Relaxed structures: I4/mcm Mo2B(101) on Ibam V6Si5(011)

3 cells of Mo2B(101) on 1 of V6Si5(011), with [10-1] along [100]; the film is strained by +2.0% and −0.5% in the plane and −0.4% along its normal. The learned potential PET-MAD placed the film on the substrate, for up to three pairs of terminations. DFT then relaxed up to 6 Å on each side of the interface, with the rest of the substrate held and the rest of the film rigid, and the same atoms of each slab alone.

The interface (21 B, 42 Mo, 30 Si and 36 V atoms), relaxed in r2SCAN+rVV10:
129
Lattice="7.4382 0 0 3.7191 8.2558 0 0 0 38.4" pbc="T T F"
Si 7.476 3.824 6.621
Si 1.367 0.25 6.753
V 6.634 1.487 7.346
Si 4.361 2.482 7.262
V 3.658 6.701 7.316
V 1.826 2.433 7.521
V 3.712 0.3 7.769
Si 3.069 4.423 7.798
V 5.559 4.422 7.971
V 8.307 5.545 8.402
Si 5.917 6.739 8.464
Si 9.6 7.782 8.823
Si 7.429 3.204 8.887
V 0.802 0.646 9.326
V 3.729 6.009 9.542
Si 3.058 1.802 9.598
V 5.567 1.771 9.629
V 7.441 7.807 10.098
Si 4.408 3.745 10.167
V 1.908 3.771 10.223
V 6.598 4.96 10.578
Si 8.973 6.042 10.866
Si 7.444 2.445 11.085
Si 5.241 7.096 11.18
V 10.313 8.185 11.528
V 1.882 1.099 11.862
Si 4.385 1.127 11.871
V 3.719 5.304 11.886
V 7.438 7.126 12.438
Si 3.054 3.047 12.453
V 5.556 3.074 12.461
V 8.287 4.251 12.818
Si 5.93 5.326 13.144
Si 7.438 1.739 13.308
Si 9.649 6.408 13.473
V 4.567 7.483 13.799
Si 3.054 0.432 14.164
V 5.556 0.404 14.155
V 3.719 4.608 14.179
V 1.884 2.403 14.723
Si 4.394 2.359 14.729
V 7.422 6.443 14.797
V 6.611 3.57 15.085
Si 8.917 4.684 15.481
Si 7.463 0.939 15.565
Si 5.259 5.71 15.773
V 10.3 6.833 16.108
V 3.675 3.961 16.428
V 5.651 7.971 16.405
Si 8.088 7.911 16.599
V 5.605 1.597 16.944
Si 3.116 1.695 17.021
V 8.309 2.711 17.08
V 7.429 5.714 17.408
Si 5.921 3.888 17.528
Si 0.19 0.281 17.999
Si 9.695 5.271 18.074
V 4.526 6.045 18.196
V 3.772 3.417 18.774
Si 4.285 1.028 19.1
V 6.458 2.05 19.219
Si 8.151 3.769 19.184
Si 6.534 7.218 19.196
V 9.518 7.449 19.252
V 1.969 1.637 19.464
V 5.898 4.712 19.82
Mo 4.308 8.113 20.625
Mo 8.139 5.627 20.746
B 2.168 3.605 20.859
Mo 4.392 2.687 20.985
B 5.957 0.86 21.113
Mo 3.688 5.424 21.179
B 5.959 6.431 21.243
Mo 3.674 0.007 21.38
Mo 7.398 2.756 21.387
Mo 9.648 7.277 22.498
Mo 2.198 1.84 22.553
Mo 5.912 4.591 22.604
B 7.395 0.858 22.708
B 7.389 6.398 22.797
B 3.739 3.694 22.928
Mo 8.985 4.581 23.07
Mo 5.211 7.375 23.141
Mo 5.276 1.805 23.204
Mo 7.532 2.716 24.342
Mo 3.793 5.486 24.342
Mo 7.51 8.193 24.329
B 9.053 6.398 24.617
B 1.632 0.907 24.669
B 5.312 3.657 24.655
Mo 3.112 2.716 24.938
Mo 6.856 5.481 24.924
Mo 10.56 8.233 24.888
Mo 5.374 1.83 26.135
Mo 9.093 4.582 26.135
Mo 5.374 7.333 26.135
B 3.174 0.895 26.424
B 6.893 3.647 26.424
B 3.174 6.399 26.424
Mo 0.971 1.825 26.71
Mo 4.69 4.577 26.71
Mo 8.409 7.329 26.71
Mo 3.223 2.739 27.926
Mo 6.942 5.491 27.926
Mo 10.661 8.243 27.926
B 4.67 0.908 28.142
B 8.389 3.66 28.142
B 4.67 6.412 28.142
Mo 6.241 2.695 28.517
Mo 2.522 5.447 28.517
Mo 6.241 8.199 28.517
Mo 1.148 1.885 29.683
Mo 4.867 4.637 29.683
Mo 8.586 7.389 29.683
B 6.483 0.928 30.098
B 2.764 3.68 30.098
B 6.483 6.432 30.098
Mo 4.138 1.775 30.311
Mo 7.858 4.527 30.311
Mo 4.139 7.279 30.311
Mo 2.615 0.011 31.469
Mo 6.334 2.763 31.469
Mo 2.615 5.515 31.469
B 7.714 0.927 31.625
B 3.995 3.679 31.625
B 7.714 6.431 31.625
Mo 1.92 2.604 31.914
Mo 5.639 5.356 31.914
Mo 9.358 8.108 31.914

The strained slab of I4/mcm Mo2B(101) alone (21 B and 42 Mo atoms), relaxed in r2SCAN+rVV10:
63
Lattice="7.4382 0 0 3.7191 8.2558 0 0 0 24" pbc="T T F"
Mo 4.505 2.659 6.51
Mo 8.224 5.411 6.51
Mo 4.505 8.162 6.51
B 6.132 0.949 6.775
B 2.413 3.701 6.774
B 6.132 6.453 6.774
Mo 3.799 0.013 6.984
Mo 7.518 2.765 6.984
Mo 3.799 5.517 6.984
Mo 2.272 1.804 8.091
Mo 5.991 4.556 8.091
Mo 9.71 7.308 8.091
B 7.373 0.937 8.336
B 3.654 3.688 8.336
B 7.373 6.44 8.336
Mo 5.273 1.897 8.738
Mo 8.992 4.649 8.738
Mo 5.273 7.401 8.738
Mo 7.571 2.718 9.907
Mo 3.852 5.47 9.907
Mo 7.571 8.222 9.907
B 1.701 0.93 10.259
B 5.42 3.682 10.259
B 9.139 6.434 10.259
Mo 6.884 0.003 10.49
Mo 3.165 2.755 10.49
Mo 6.884 5.507 10.49
Mo 5.412 1.851 11.714
Mo 9.131 4.603 11.714
Mo 5.412 7.355 11.714
B 3.212 0.916 12.003
B 6.931 3.668 12.003
B 3.212 6.42 12.003
Mo 1.008 1.847 12.289
Mo 4.728 4.598 12.289
Mo 8.447 7.35 12.289
Mo 6.98 0.008 13.505
Mo 3.261 2.76 13.505
Mo 6.98 5.512 13.505
B 4.707 0.929 13.721
B 8.427 3.681 13.721
B 4.707 6.433 13.721
Mo 6.279 2.716 14.096
Mo 2.56 5.468 14.096
Mo 6.279 8.22 14.096
Mo 1.185 1.906 15.262
Mo 4.905 4.658 15.262
Mo 8.624 7.41 15.262
B 6.521 0.949 15.677
B 2.802 3.701 15.677
B 6.521 6.453 15.677
Mo 4.176 1.796 15.89
Mo 7.895 4.548 15.89
Mo 4.176 7.3 15.89
Mo 2.653 0.033 17.048
Mo 6.372 2.784 17.048
Mo 2.653 5.536 17.048
B 7.752 0.948 17.203
B 4.033 3.7 17.203
B 7.752 6.452 17.203
Mo 1.958 2.625 17.493
Mo 5.677 5.377 17.493
Mo 9.396 8.129 17.493

The interface (21 B, 42 Mo, 30 Si and 36 V atoms), relaxed in r2SCAN+rVV10:
129
Lattice="7.4382 0 0 3.7191 8.2558 0 0 0 38.4" pbc="T T F"
Si 6.056 0.911 6.515
Si 2.993 3.179 7.03
V 3.813 7.407 7.171
V 8.196 2.048 7.255
V 5.567 3.019 7.455
V 3.723 1.025 7.635
Si 4.433 5.114 7.551
V 9.369 5.111 7.936
Si 8.939 7.427 8.226
V 6.56 6.31 8.352
Si 7.435 3.929 8.599
Si 1.547 0.204 8.744
V 6.626 1.348 9.094
V 3.687 6.66 9.362
V 1.865 2.472 9.457
Si 4.366 2.471 9.513
V 3.716 0.208 9.949
V 5.534 4.467 10.029
Si 3.039 4.418 10.059
V 8.262 5.638 10.401
Si 5.879 6.731 10.749
Si 7.421 3.143 10.885
Si 9.642 7.789 11.022
V 0.842 0.637 11.381
Si 3.048 1.81 11.723
V 5.545 1.779 11.741
V 3.703 5.989 11.747
Si 4.385 3.742 12.292
V 1.882 3.77 12.301
V 7.438 7.821 12.278
V 6.59 4.947 12.658
Si 8.946 6.021 12.984
Si 7.438 2.435 13.148
Si 5.227 7.104 13.312
V 10.309 8.178 13.638
V 1.882 1.099 13.995
Si 4.385 1.127 14.003
V 3.719 5.304 14.018
Si 3.056 3.059 14.608
V 5.549 3.084 14.596
V 7.438 7.116 14.59
V 8.288 4.262 14.957
Si 5.925 5.332 15.281
Si 7.447 1.72 15.412
Si 9.654 6.411 15.605
V 4.624 7.448 15.88
V 5.543 0.437 16.215
Si 3.056 0.431 16.301
V 3.7 4.634 16.387
V 1.87 2.371 16.841
Si 4.346 2.396 16.932
V 7.479 6.414 16.911
V 6.585 3.534 17.078
Si 7.472 0.75 17.609
Si 8.938 4.579 17.698
Si 5.273 5.803 17.936
V 10.243 6.707 18.152
Si 8.142 8.187 18.362
V 5.756 8.044 18.749
V 3.756 4.079 18.899
V 5.716 1.866 18.994
V 8.19 2.344 19.128
Si 6.324 4.156 19.437
V 7.741 6.001 19.454
Si 3.159 1.931 19.685
Si 10.938 8.104 20.015
Mo 4.891 6.011 20.612
Mo 4.802 0.408 20.852
Mo 8.741 3.521 21.014
B 6.99 1.583 21.107
B 3.432 4.297 21.137
B 6.839 7.065 21.241
Mo 9.391 6.069 21.347
Mo 1.736 0.67 21.368
Mo 5.452 3.263 21.475
Mo 6.984 5.168 22.543
Mo 3.262 2.435 22.633
Mo 10.746 7.924 22.644
B 5.563 7.005 22.712
B 5.476 1.445 22.904
B 9.106 4.286 23.099
Mo 7.655 2.416 23.193
Mo 3.989 5.211 23.179
Mo 7.676 7.929 23.229
Mo 1.702 0.542 24.393
Mo 5.446 3.353 24.41
Mo 9.161 6.108 24.422
B 7.711 4.264 24.616
B 3.919 1.507 24.7
B 3.889 7.009 24.735
Mo 6.119 6.076 24.942
Mo 6.113 0.593 24.992
Mo 2.424 3.304 25.007
Mo 7.574 2.442 26.2
Mo 3.855 5.194 26.2
Mo 7.574 7.946 26.2
B 2.336 1.507 26.489
B 6.055 4.259 26.489
B 9.774 7.011 26.489
Mo 4.539 2.438 26.775
Mo 8.258 5.19 26.775
Mo 4.539 7.942 26.775
Mo 6.005 0.6 27.991
Mo 2.286 3.351 27.991
Mo 6.005 6.103 27.991
B 0.84 1.52 28.207
B 4.559 4.272 28.207
B 8.278 7.024 28.207
Mo 2.988 0.556 28.582
Mo 6.707 3.308 28.582
Mo 2.988 6.059 28.582
Mo 4.362 2.498 29.748
Mo 8.081 5.25 29.748
Mo 4.362 8.002 29.748
B 6.465 1.541 30.163
B 2.746 4.293 30.163
B 6.465 7.045 30.163
Mo 1.371 2.388 30.376
Mo 5.09 5.14 30.376
Mo 8.809 7.891 30.376
Mo 2.895 0.624 31.534
Mo 6.614 3.376 31.534
Mo 2.894 6.128 31.534
B 5.234 1.54 31.689
B 8.953 4.292 31.689
B 5.234 7.044 31.689
Mo 7.309 0.465 31.979
Mo 3.59 3.217 31.979
Mo 7.309 5.969 31.979

The interface (21 B, 42 Mo, 30 Si and 36 V atoms), relaxed in r2SCAN+rVV10:
129
Lattice="7.4382 0 0 3.7191 8.2558 0 0 0 38.4" pbc="T T F"
V 3.566 0.794 6.546
Si 4.567 4.917 6.559
V 9.467 4.946 6.858
V 6.583 6.259 7.205
Si 8.955 7.327 7.175
Si 7.373 3.808 7.315
Si 1.408 0.143 7.467
Si 4.338 2.637 7.829
V 6.525 1.319 8.145
V 3.678 6.577 8.134
V 1.812 2.417 8.235
V 3.699 0.293 8.716
V 5.562 4.427 8.93
Si 3.069 4.312 8.95
V 8.293 5.576 9.164
Si 5.888 6.734 9.543
Si 7.448 3.147 9.685
Si 9.623 7.73 9.797
V 0.808 0.621 10.15
Si 3.035 1.821 10.493
V 5.559 1.751 10.494
V 3.723 5.969 10.529
Si 4.405 3.706 11.138
V 7.437 7.828 11.096
V 1.888 3.754 11.155
V 6.593 4.945 11.478
Si 8.946 6.021 11.774
Si 7.438 2.435 11.938
Si 5.227 7.104 12.102
V 10.309 8.178 12.428
V 1.882 1.099 12.785
Si 4.385 1.127 12.793
V 3.719 5.304 12.808
Si 3.054 3.047 13.376
V 5.556 3.074 13.384
V 7.438 7.126 13.361
V 8.287 4.251 13.741
Si 5.93 5.326 14.067
Si 7.438 1.739 14.231
Si 9.622 6.404 14.355
V 4.561 7.491 14.713
V 5.575 0.41 15.035
Si 3.049 0.427 15.087
V 3.724 4.618 15.082
Si 4.386 2.349 15.621
V 1.879 2.416 15.611
V 7.407 6.434 15.726
V 6.574 3.542 16.088
Si 8.89 4.644 16.338
Si 7.486 1.042 16.594
Si 5.266 5.732 16.709
V 10.352 6.753 16.813
Si 8.227 8.055 17.218
V 3.776 3.915 17.337
V 5.628 7.953 17.543
Si 2.938 1.792 17.771
V 5.563 1.792 17.953
V 7.351 6.04 18.338
V 8.26 3.065 18.371
Si 9.621 5.115 18.56
Si 5.876 4.047 18.887
V 4.371 6.009 19.13
Si 7.801 0.863 19.325
V 9.714 7.459 19.261
Si 3.821 0.373 19.432
V 3.515 3.121 19.738
Mo 5.787 2.06 20.655
Mo 5.615 7.619 20.793
Mo 9.298 4.962 20.885
B 7.244 3.897 21.23
B 3.484 6.641 21.191
B 3.512 1.263 21.27
Mo 1.258 2.128 21.324
Mo 4.991 4.8 21.332
Mo 8.59 7.57 21.477
Mo 7.173 0.292 22.572
Mo 3.455 3.078 22.611
Mo 7.124 5.763 22.599
B 4.872 6.693 22.748
B 4.884 1.22 22.753
B 8.58 3.919 22.805
Mo 2.733 0.253 23.197
Mo 6.469 2.953 23.177
Mo 2.776 5.74 23.201
Mo 1.324 2.147 24.363
Mo 5.054 4.892 24.376
Mo 8.76 7.656 24.374
B 6.614 1.178 24.708
B 2.894 3.937 24.723
B 6.603 6.697 24.707
Mo 4.369 2.098 24.934
Mo 8.079 4.864 24.938
Mo 4.363 7.607 24.924
Mo 2.894 0.258 26.167
Mo 6.613 3.01 26.167
Mo 2.894 5.762 26.167
B 0.694 1.193 26.456
B 4.413 3.945 26.456
B 8.132 6.697 26.456
Mo 5.929 0.262 26.742
Mo 2.21 3.014 26.742
Mo 5.929 5.766 26.742
Mo 4.463 2.101 27.958
Mo 8.182 4.853 27.958
Mo 4.463 7.605 27.958
B 2.19 1.18 28.174
B 5.909 3.932 28.174
B 9.628 6.684 28.174
Mo 7.48 2.145 28.55
Mo 3.761 4.897 28.55
Mo 7.48 7.649 28.55
Mo 6.106 0.203 29.716
Mo 2.387 2.955 29.716
Mo 6.106 5.707 29.716
B 4.003 1.159 30.13
B 7.722 3.911 30.13
B 4.003 6.663 30.13
Mo 1.659 0.313 30.344
Mo 5.378 3.065 30.344
Mo 9.097 5.816 30.344
Mo 7.574 2.076 31.502
Mo 3.855 4.828 31.502
Mo 7.574 7.58 31.502
B 5.235 1.161 31.657
B 8.954 3.913 31.657
B 5.235 6.664 31.657
Mo 3.159 2.236 31.946
Mo 6.878 4.987 31.946
Mo 10.597 7.739 31.946
